Relaxed structures from a DFT study of MoCpN adsorbed on Mo/N-terminated β-Mo2N(001)

They can include metastable forms and reference structures, such as a clean host or a free molecule. Learned potentials proposed many of the starting structures, and made any amorphous part.

A slab (C5H5Mo73N37), relaxed in rev-vdW-DF2 with the first 72 atoms held:
120
Lattice="12.0037 0 0 -3.0009 9.0027 0 0 0 27.5" pbc="T T F"
Mo 1.511 1.5 6
Mo 7.512 1.5 6
Mo -1.49 4.501 6
Mo 4.511 4.501 6
Mo 1.51 7.502 6
Mo 7.512 7.502 6
N 0.01 0 6.094
N 6.012 0 6.094
N 3.011 3.001 6.094
N 9.013 3.001 6.094
N 0.01 6.002 6.094
N 6.012 6.002 6.094
Mo 4.511 1.5 6.189
Mo 10.513 1.5 6.189
Mo 1.511 4.501 6.189
Mo 7.512 4.501 6.189
Mo -1.49 7.502 6.189
Mo 4.511 7.502 6.189
Mo 3.011 0 7.997
Mo 9.013 0 7.997
Mo 0.01 3.001 7.997
Mo 6.012 3.001 7.997
Mo 3.011 6.002 7.997
Mo 9.013 6.002 7.997
N 1.511 1.5 8.091
N 7.512 1.5 8.091
N -1.49 4.501 8.091
N 4.511 4.501 8.091
N 1.51 7.502 8.091
N 7.512 7.502 8.091
Mo 0.01 0 8.185
Mo 6.012 0 8.185
Mo 3.011 3.001 8.185
Mo 9.013 3.001 8.185
Mo 0.01 6.002 8.185
Mo 6.012 6.002 8.185
Mo 4.511 1.5 9.993
Mo 10.513 1.5 9.993
Mo 1.511 4.501 9.993
Mo 7.512 4.501 9.993
Mo -1.49 7.502 9.993
Mo 4.511 7.502 9.993
N 3.011 0 10.088
N 9.013 0 10.088
N 0.01 3.001 10.088
N 6.012 3.001 10.088
N 3.011 6.002 10.088
N 9.013 6.002 10.088
Mo 1.511 1.5 10.182
Mo 7.512 1.5 10.182
Mo -1.49 4.501 10.182
Mo 4.511 4.501 10.182
Mo 1.51 7.502 10.182
Mo 7.512 7.502 10.182
Mo 0.01 0 11.99
Mo 6.012 0 11.99
Mo 3.011 3.001 11.99
Mo 9.013 3.001 11.99
Mo 0.01 6.002 11.99
Mo 6.012 6.002 11.99
N 4.511 1.5 12.084
N 10.513 1.5 12.084
N 1.511 4.501 12.084
N 7.512 4.501 12.084
N -1.49 7.502 12.084
N 4.511 7.502 12.084
Mo 3.011 0 12.178
Mo 9.013 0 12.178
Mo 0.01 3.001 12.178
Mo 6.012 3.001 12.178
Mo 3.011 6.002 12.178
Mo 9.013 6.002 12.178
Mo 4.491 4.499 13.868
N -2.999 8.994 14.049
N 3.011 8.995 14.02
Mo 1.51 1.503 14.12
Mo 7.545 1.458 14.119
N 3.005 3.009 14.116
N 9 2.991 14.057
N -0.001 6.009 14.055
N 6.01 5.962 14.083
Mo 1.491 7.545 14.129
Mo 7.526 7.469 14.146
Mo 4.468 1.484 14.242
Mo -1.501 4.508 14.171
Mo 1.494 4.469 14.238
Mo 4.54 7.524 14.23
Mo 10.499 1.489 14.263
Mo 7.575 4.561 14.26
Mo -1.522 7.466 14.256
N 4.499 4.401 15.882
Mo 3.03 0.042 15.998
Mo 5.963 0.06 16.042
Mo 0.003 3.006 15.976
Mo 9.047 3.05 16.049
Mo 0.059 5.961 16.04
Mo 9.016 5.984 15.998
Mo 6.041 8.999 15.986
Mo 8.975 8.982 16.041
Mo 3.098 6.071 16.064
Mo 6 6.141 16.139
N 1.395 1.477 16.274
N 7.632 1.464 16.26
Mo 3.056 2.837 16.262
Mo 5.975 2.909 16.283
N 1.504 7.503 16.281
N -1.469 4.528 16.364
N 7.552 7.491 16.357
N 4.526 6.361 17.593
C 3.758 1.338 17.809
C 5.251 1.33 17.803
Mo 4.534 4.505 17.9
H 3.212 0.369 18.065
H 5.787 0.374 18.123
C 5.699 2.496 18.621
C 3.334 2.483 18.655
H 2.346 2.516 19.116
H 6.681 2.499 19.096
C 4.516 2.998 19.362
H 4.531 3.253 20.425

A slab (C5H5Mo73N37), relaxed in rev-vdW-DF2 with the first 72 atoms held:
120
Lattice="12.0037 0 0 -3.0009 9.0027 0 0 0 27.5" pbc="T T F"
Mo 1.511 1.5 6
Mo 7.512 1.5 6
Mo -1.49 4.501 6
Mo 4.511 4.501 6
Mo 1.51 7.502 6
Mo 7.512 7.502 6
N 0.01 0 6.094
N 6.012 0 6.094
N 3.011 3.001 6.094
N 9.013 3.001 6.094
N 0.01 6.002 6.094
N 6.012 6.002 6.094
Mo 4.511 1.5 6.189
Mo 10.513 1.5 6.189
Mo 1.511 4.501 6.189
Mo 7.512 4.501 6.189
Mo -1.49 7.502 6.189
Mo 4.511 7.502 6.189
Mo 3.011 0 7.997
Mo 9.013 0 7.997
Mo 0.01 3.001 7.997
Mo 6.012 3.001 7.997
Mo 3.011 6.002 7.997
Mo 9.013 6.002 7.997
N 1.511 1.5 8.091
N 7.512 1.5 8.091
N -1.49 4.501 8.091
N 4.511 4.501 8.091
N 1.51 7.502 8.091
N 7.512 7.502 8.091
Mo 0.01 0 8.185
Mo 6.012 0 8.185
Mo 3.011 3.001 8.185
Mo 9.013 3.001 8.185
Mo 0.01 6.002 8.185
Mo 6.012 6.002 8.185
Mo 4.511 1.5 9.993
Mo 10.513 1.5 9.993
Mo 1.511 4.501 9.993
Mo 7.512 4.501 9.993
Mo -1.49 7.502 9.993
Mo 4.511 7.502 9.993
N 3.011 0 10.088
N 9.013 0 10.088
N 0.01 3.001 10.088
N 6.012 3.001 10.088
N 3.011 6.002 10.088
N 9.013 6.002 10.088
Mo 1.511 1.5 10.182
Mo 7.512 1.5 10.182
Mo -1.49 4.501 10.182
Mo 4.511 4.501 10.182
Mo 1.51 7.502 10.182
Mo 7.512 7.502 10.182
Mo 0.01 0 11.99
Mo 6.012 0 11.99
Mo 3.011 3.001 11.99
Mo 9.013 3.001 11.99
Mo 0.01 6.002 11.99
Mo 6.012 6.002 11.99
N 4.511 1.5 12.084
N 10.513 1.5 12.084
N 1.511 4.501 12.084
N 7.512 4.501 12.084
N -1.49 7.502 12.084
N 4.511 7.502 12.084
Mo 3.011 0 12.178
Mo 9.013 0 12.178
Mo 0.01 3.001 12.178
Mo 6.012 3.001 12.178
Mo 3.011 6.002 12.178
Mo 9.013 6.002 12.178
Mo 4.525 4.463 13.886
N 6.009 0.007 14.043
Mo 7.576 1.441 14.114
N 2.996 3.003 14.069
N 9.021 2.995 14.056
N 0.006 6.011 14.063
N 5.994 5.988 14.105
Mo 1.489 7.528 14.133
N -2.995 8.993 14.066
Mo 1.521 1.493 14.164
Mo -1.481 4.496 14.17
Mo 7.516 7.478 14.169
Mo 4.478 1.491 14.264
Mo 10.5 1.496 14.267
Mo 1.481 4.476 14.262
Mo 7.511 4.543 14.268
Mo -1.496 7.5 14.275
Mo 4.521 7.534 14.254
N 4.493 4.438 15.887
Mo 3.006 0.007 15.998
Mo 5.983 0.05 16.028
Mo 9.025 0.031 15.991
Mo 0.014 3.008 15.992
Mo 6.045 3.01 15.998
Mo 8.967 3.041 16.044
Mo 9.019 6.002 15.996
Mo -0.004 0.011 16.059
Mo 2.902 2.974 16.113
Mo 0.032 5.996 16.056
Mo 3.111 6.096 16.109
Mo 5.974 6.145 16.169
N 7.537 1.478 16.327
N -1.488 4.498 16.339
N 1.494 7.538 16.318
N 1.464 1.475 16.394
N 7.542 7.519 16.362
N 4.454 6.24 17.567
Mo 4.578 4.248 17.892
H 3.688 1.555 19.129
H 6.36 2.025 19.073
C 4.183 2.479 19.413
C 5.588 2.73 19.366
C 3.543 3.649 19.925
C 5.807 4.056 19.863
H 6.771 4.552 19.947
H 2.472 3.779 20.06
C 4.547 4.609 20.222
H 4.376 5.62 20.58

A slab (C5H5Mo73N37), relaxed in rev-vdW-DF2 with the first 72 atoms held:
120
Lattice="12.0037 0 0 -3.0009 9.0027 0 0 0 27.5" pbc="T T F"
Mo 1.511 1.5 6
Mo 7.512 1.5 6
Mo -1.49 4.501 6
Mo 4.511 4.501 6
Mo 1.51 7.502 6
Mo 7.512 7.502 6
N 0.01 0 6.094
N 6.012 0 6.094
N 3.011 3.001 6.094
N 9.013 3.001 6.094
N 0.01 6.002 6.094
N 6.012 6.002 6.094
Mo 4.511 1.5 6.189
Mo 10.513 1.5 6.189
Mo 1.511 4.501 6.189
Mo 7.512 4.501 6.189
Mo -1.49 7.502 6.189
Mo 4.511 7.502 6.189
Mo 3.011 0 7.997
Mo 9.013 0 7.997
Mo 0.01 3.001 7.997
Mo 6.012 3.001 7.997
Mo 3.011 6.002 7.997
Mo 9.013 6.002 7.997
N 1.511 1.5 8.091
N 7.512 1.5 8.091
N -1.49 4.501 8.091
N 4.511 4.501 8.091
N 1.51 7.502 8.091
N 7.512 7.502 8.091
Mo 0.01 0 8.185
Mo 6.012 0 8.185
Mo 3.011 3.001 8.185
Mo 9.013 3.001 8.185
Mo 0.01 6.002 8.185
Mo 6.012 6.002 8.185
Mo 4.511 1.5 9.993
Mo 10.513 1.5 9.993
Mo 1.511 4.501 9.993
Mo 7.512 4.501 9.993
Mo -1.49 7.502 9.993
Mo 4.511 7.502 9.993
N 3.011 0 10.088
N 9.013 0 10.088
N 0.01 3.001 10.088
N 6.012 3.001 10.088
N 3.011 6.002 10.088
N 9.013 6.002 10.088
Mo 1.511 1.5 10.182
Mo 7.512 1.5 10.182
Mo -1.49 4.501 10.182
Mo 4.511 4.501 10.182
Mo 1.51 7.502 10.182
Mo 7.512 7.502 10.182
Mo 0.01 0 11.99
Mo 6.012 0 11.99
Mo 3.011 3.001 11.99
Mo 9.013 3.001 11.99
Mo 0.01 6.002 11.99
Mo 6.012 6.002 11.99
N 4.511 1.5 12.084
N 10.513 1.5 12.084
N 1.511 4.501 12.084
N 7.512 4.501 12.084
N -1.49 7.502 12.084
N 4.511 7.502 12.084
Mo 3.011 0 12.178
Mo 9.013 0 12.178
Mo 0.01 3.001 12.178
Mo 6.012 3.001 12.178
Mo 3.011 6.002 12.178
Mo 9.013 6.002 12.178
N 3.013 3.001 14.048
N 0.024 5.988 14.045
N 6.016 0.006 14.055
Mo 1.509 1.47 14.118
N 9.003 3.007 14.052
Mo 4.505 4.508 14.148
Mo 10.488 4.495 14.117
N 6.003 6.024 14.05
N -2.985 8.996 14.052
Mo 7.524 1.517 14.167
Mo 1.564 4.544 14.248
Mo 1.521 7.494 14.15
Mo 7.52 7.525 14.164
Mo 4.507 1.497 14.255
Mo 10.5 1.488 14.256
Mo 7.51 4.516 14.253
Mo -1.493 7.485 14.255
Mo 4.464 7.465 14.252
Mo 3.05 2.993 16.04
Mo 6.005 3.003 15.982
Mo 6.012 5.946 16.039
Mo -0.005 6.045 16.034
Mo 3.013 6.002 15.981
Mo 9.002 5.993 15.976
Mo 0.01 8.993 15.972
Mo 2.964 8.992 16.046
Mo 9.007 0.004 16.079
Mo 11.938 0.059 16.115
Mo 9.071 2.935 16.116
Mo 0.025 3.008 16.098
N 1.581 1.464 16.238
N -1.51 4.562 16.239
N 7.45 1.518 16.288
N 4.498 4.503 16.345
N 1.514 7.481 16.346
N 7.506 7.457 16.287
Mo 10.581 1.571 17.976
N -0.152 2.839 18.029
H 5.217 8.204 18.053
C 5.921 8.912 18.548
H 7.607 1.701 18.933
H 7.72 7.611 18.949
C 8.528 1.165 19.143
C 7.178 8.53 19.15
C 10.53 0.523 20.096
C 9.517 1.529 20.09
H 11.439 0.541 20.692
H 9.525 2.442 20.681

A slab (C5H5Mo73N37), relaxed in rev-vdW-DF2 with the first 72 atoms held:
120
Lattice="12.0037 0 0 -3.0009 9.0027 0 0 0 27.5" pbc="T T F"
Mo 1.511 1.5 6
Mo 7.512 1.5 6
Mo -1.49 4.501 6
Mo 4.511 4.501 6
Mo 1.51 7.502 6
Mo 7.512 7.502 6
N 0.01 0 6.094
N 6.012 0 6.094
N 3.011 3.001 6.094
N 9.013 3.001 6.094
N 0.01 6.002 6.094
N 6.012 6.002 6.094
Mo 4.511 1.5 6.189
Mo 10.513 1.5 6.189
Mo 1.511 4.501 6.189
Mo 7.512 4.501 6.189
Mo -1.49 7.502 6.189
Mo 4.511 7.502 6.189
Mo 3.011 0 7.997
Mo 9.013 0 7.997
Mo 0.01 3.001 7.997
Mo 6.012 3.001 7.997
Mo 3.011 6.002 7.997
Mo 9.013 6.002 7.997
N 1.511 1.5 8.091
N 7.512 1.5 8.091
N -1.49 4.501 8.091
N 4.511 4.501 8.091
N 1.51 7.502 8.091
N 7.512 7.502 8.091
Mo 0.01 0 8.185
Mo 6.012 0 8.185
Mo 3.011 3.001 8.185
Mo 9.013 3.001 8.185
Mo 0.01 6.002 8.185
Mo 6.012 6.002 8.185
Mo 4.511 1.5 9.993
Mo 10.513 1.5 9.993
Mo 1.511 4.501 9.993
Mo 7.512 4.501 9.993
Mo -1.49 7.502 9.993
Mo 4.511 7.502 9.993
N 3.011 0 10.088
N 9.013 0 10.088
N 0.01 3.001 10.088
N 6.012 3.001 10.088
N 3.011 6.002 10.088
N 9.013 6.002 10.088
Mo 1.511 1.5 10.182
Mo 7.512 1.5 10.182
Mo -1.49 4.501 10.182
Mo 4.511 4.501 10.182
Mo 1.51 7.502 10.182
Mo 7.512 7.502 10.182
Mo 0.01 0 11.99
Mo 6.012 0 11.99
Mo 3.011 3.001 11.99
Mo 9.013 3.001 11.99
Mo 0.01 6.002 11.99
Mo 6.012 6.002 11.99
N 4.511 1.5 12.084
N 10.513 1.5 12.084
N 1.511 4.501 12.084
N 7.512 4.501 12.084
N -1.49 7.502 12.084
N 4.511 7.502 12.084
Mo 3.011 0 12.178
Mo 9.013 0 12.178
Mo 0.01 3.001 12.178
Mo 6.012 3.001 12.178
Mo 3.011 6.002 12.178
Mo 9.013 6.002 12.178
Mo 4.546 4.484 13.889
N 0.015 0.01 14.068
N 6.017 0.002 14.053
Mo 7.574 1.434 14.119
N 3.021 3.022 14.104
N 9.014 2.997 14.055
N 0.001 6.014 14.055
N 6.014 6.008 14.068
Mo 1.489 7.528 14.132
Mo 1.539 1.502 14.169
Mo -1.487 4.491 14.169
Mo 7.517 7.496 14.166
Mo 4.476 1.498 14.275
Mo 10.501 1.498 14.269
Mo 1.478 4.501 14.253
Mo 7.509 4.523 14.259
Mo -1.478 7.528 14.269
Mo 4.543 7.53 14.26
N 4.572 4.512 15.889
Mo 3.002 0.005 16.01
Mo 6.001 0.007 16.043
Mo -0.033 2.997 15.976
Mo 6.014 2.962 16.005
Mo 8.962 3.027 16.044
Mo -0.025 6.023 16.049
Mo 9.006 6.003 15.979
Mo 6.013 8.997 16.007
Mo 0 0.01 16.061
Mo 2.914 5.895 16.107
Mo 6.042 6.103 16.111
Mo 2.863 3.04 16.166
N 7.536 1.466 16.337
N 10.499 4.503 16.34
N 1.485 7.519 16.315
N 1.472 1.487 16.36
N 7.55 7.534 16.395
N 2.766 4.556 17.567
Mo 4.76 4.431 17.891
H 7.107 2.804 19.054
H 7.353 5.507 19.179
C 6.339 3.509 19.361
C 6.47 4.929 19.436
C 5.032 3.167 19.839
H 4.62 2.163 19.896
C 5.246 5.455 19.955
H 5.022 6.508 20.11
C 4.373 4.367 20.221
H 3.347 4.445 20.57

A slab (C5H5Mo73N37), relaxed in rev-vdW-DF2 with the first 72 atoms held:
120
Lattice="12.0037 0 0 -3.0009 9.0027 0 0 0 27.5" pbc="T T F"
Mo 1.511 1.5 6
Mo 7.512 1.5 6
Mo -1.49 4.501 6
Mo 4.511 4.501 6
Mo 1.51 7.502 6
Mo 7.512 7.502 6
N 0.01 0 6.094
N 6.012 0 6.094
N 3.011 3.001 6.094
N 9.013 3.001 6.094
N 0.01 6.002 6.094
N 6.012 6.002 6.094
Mo 4.511 1.5 6.189
Mo 10.513 1.5 6.189
Mo 1.511 4.501 6.189
Mo 7.512 4.501 6.189
Mo -1.49 7.502 6.189
Mo 4.511 7.502 6.189
Mo 3.011 0 7.997
Mo 9.013 0 7.997
Mo 0.01 3.001 7.997
Mo 6.012 3.001 7.997
Mo 3.011 6.002 7.997
Mo 9.013 6.002 7.997
N 1.511 1.5 8.091
N 7.512 1.5 8.091
N -1.49 4.501 8.091
N 4.511 4.501 8.091
N 1.51 7.502 8.091
N 7.512 7.502 8.091
Mo 0.01 0 8.185
Mo 6.012 0 8.185
Mo 3.011 3.001 8.185
Mo 9.013 3.001 8.185
Mo 0.01 6.002 8.185
Mo 6.012 6.002 8.185
Mo 4.511 1.5 9.993
Mo 10.513 1.5 9.993
Mo 1.511 4.501 9.993
Mo 7.512 4.501 9.993
Mo -1.49 7.502 9.993
Mo 4.511 7.502 9.993
N 3.011 0 10.088
N 9.013 0 10.088
N 0.01 3.001 10.088
N 6.012 3.001 10.088
N 3.011 6.002 10.088
N 9.013 6.002 10.088
Mo 1.511 1.5 10.182
Mo 7.512 1.5 10.182
Mo -1.49 4.501 10.182
Mo 4.511 4.501 10.182
Mo 1.51 7.502 10.182
Mo 7.512 7.502 10.182
Mo 0.01 0 11.99
Mo 6.012 0 11.99
Mo 3.011 3.001 11.99
Mo 9.013 3.001 11.99
Mo 0.01 6.002 11.99
Mo 6.012 6.002 11.99
N 4.511 1.5 12.084
N 10.513 1.5 12.084
N 1.511 4.501 12.084
N 7.512 4.501 12.084
N -1.49 7.502 12.084
N 4.511 7.502 12.084
Mo 3.011 0 12.178
Mo 9.013 0 12.178
Mo 0.01 3.001 12.178
Mo 6.012 3.001 12.178
Mo 3.011 6.002 12.178
Mo 9.013 6.002 12.178
N 3.01 2.995 14.041
N 9.013 2.986 14.031
N 0.004 5.996 14.049
N 6 0.008 14.062
Mo 4.519 4.487 14.052
Mo 10.507 4.477 14.133
N 5.998 6.003 14.095
Mo 7.477 7.497 14.147
N -2.977 8.99 14.059
Mo 1.523 1.5 14.162
Mo 7.501 1.533 14.164
Mo 10.516 1.474 14.244
Mo 1.509 4.498 14.247
Mo -1.434 7.543 14.235
Mo 1.484 7.527 14.159
Mo 4.472 1.468 14.25
Mo 7.5 4.477 14.252
Mo 4.525 7.519 14.26
Mo 2.98 6.023 15.947
Mo -0.001 0.016 16.047
Mo 3.008 0.008 15.99
Mo 0.021 3.006 15.974
Mo 2.944 2.951 16.041
Mo 0.079 6.002 16.041
Mo 9.044 6 16.013
Mo 5.996 8.976 15.997
Mo 8.992 2.921 16.097
Mo 6.055 3.134 16.13
N 4.357 4.525 16.098
Mo 3.02 8.993 16.054
Mo 6.169 5.951 16.174
N 7.487 1.449 16.33
N -1.414 4.488 16.252
N 7.516 7.58 16.319
N 1.487 1.466 16.359
N 1.495 7.541 16.353
N 6.321 4.54 17.629
Mo 8.161 4.574 17.915
H -1.071 3.584 19.01
H -1.569 6.231 19.262
C 10.024 4.032 19.406
C 9.757 5.42 19.512
C 8.874 3.317 19.849
H 8.769 2.235 19.874
C 8.433 5.566 20.042
H 7.923 6.508 20.231
C 7.905 4.267 20.276
H 6.905 4.042 20.638
